Relaxed surfaces of W2Tc2O13 (C2)

Miller indices refer to the conventional cell with roughly a = 9.6 Å, b = 5.3 Å, c = 10.0 Å, beta = 108.6°. A slab's termination, or an adsorbate's site, needn't be the most stable one. Unless it was free, the lattice is the bulk crystal's, which may come from another functional.

A (001) slab (26 O, 4 Tc and 4 W atoms), relaxed in r2SCAN+rVV10+U:
34
Lattice="5.4259 0 0 -2.713 4.7976 0 0 0 33.361" pbc="T T F"
O 2.602 0.112 7.492
O 2.105 3.594 8.216
Tc 0.691 4.257 8.802
O -0.185 2.881 9.536
O 1.233 0.547 9.867
O 3.927 0.675 9.958
W 0.215 1.46 10.906
O 1.388 2.473 11.778
O -1.326 2.541 11.902
O 5.34 0.118 12.201
W 2.932 3.241 13.034
O 2.571 1.463 13.925
O 1.22 3.668 14.201
O -1.465 3.82 14.28
Tc 3.419 0.335 15.025
O -0.597 1.137 15.402
O 2.608 0.064 16.468
O 2.608 3.172 16.893
O -0.597 2.099 17.959
Tc 3.419 2.9 18.336
O 1.248 4.213 19.081
O -1.493 4.365 19.16
O 2.571 1.772 19.436
W 0.219 4.792 20.327
O -0.086 3.117 21.16
O 4.1 0.695 21.459
O 1.388 0.763 21.583
W 0.215 1.776 22.455
O 3.927 2.561 23.403
O 1.233 2.689 23.494
O -0.185 0.354 23.825
Tc -2.022 3.776 24.559
O -0.608 4.439 25.145
O 2.602 3.124 25.869

A (001) slab (39 O, 6 Tc and 6 W atoms), relaxed in r2SCAN+rVV10+U with the first 19 atoms held:
51
Lattice="5.4259 0 0 -2.713 4.7976 0 0 0 42.8831" pbc="T T F"
O 2.668 0.014 16.469
O 2.668 3.221 16.892
O -0.611 2.012 17.977
Tc 3.397 2.804 18.345
O 1.198 4.044 19.131
O 2.465 1.601 19.277
O -1.529 4.166 19.337
W 0.229 4.761 20.354
O 4.163 0.834 21.301
O 0.006 3.236 21.442
O 1.45 0.839 21.582
W 0.229 1.71 22.529
O 3.897 2.306 23.546
O 5.178 0.073 23.606
O 1.198 2.428 23.752
Tc -2.029 3.667 24.538
O -0.611 4.459 24.907
O 2.668 3.25 25.991
O -0.045 1.659 26.414
O 2.666 0.061 7.497
O 2.17 3.543 8.217
Tc 0.757 4.207 8.805
O -0.119 2.832 9.541
O 1.301 0.498 9.874
O 3.996 0.624 9.961
W 0.281 1.41 10.911
O 1.451 2.426 11.783
O -1.263 2.49 11.903
O -0.02 0.07 12.207
W 2.996 3.19 13.037
O 2.635 1.411 13.926
O 1.288 3.615 14.206
O -1.398 3.768 14.282
Tc 3.482 0.283 15.027
O -0.538 1.093 15.402
O 2.174 0.581 27.482
Tc 0.769 1.391 27.857
O -1.398 2.703 28.601
O 1.288 2.856 28.677
O -0.078 0.263 28.957
W 2.996 3.281 29.846
O 2.693 1.604 30.676
O -1.263 3.981 30.98
O 1.451 4.045 31.1
W 2.994 0.264 31.972
O 1.283 1.05 32.922
O 4.014 1.176 33.009
O -0.119 3.639 33.342
Tc 0.757 2.264 34.078
O 2.17 2.928 34.666
O -0.047 1.612 35.386
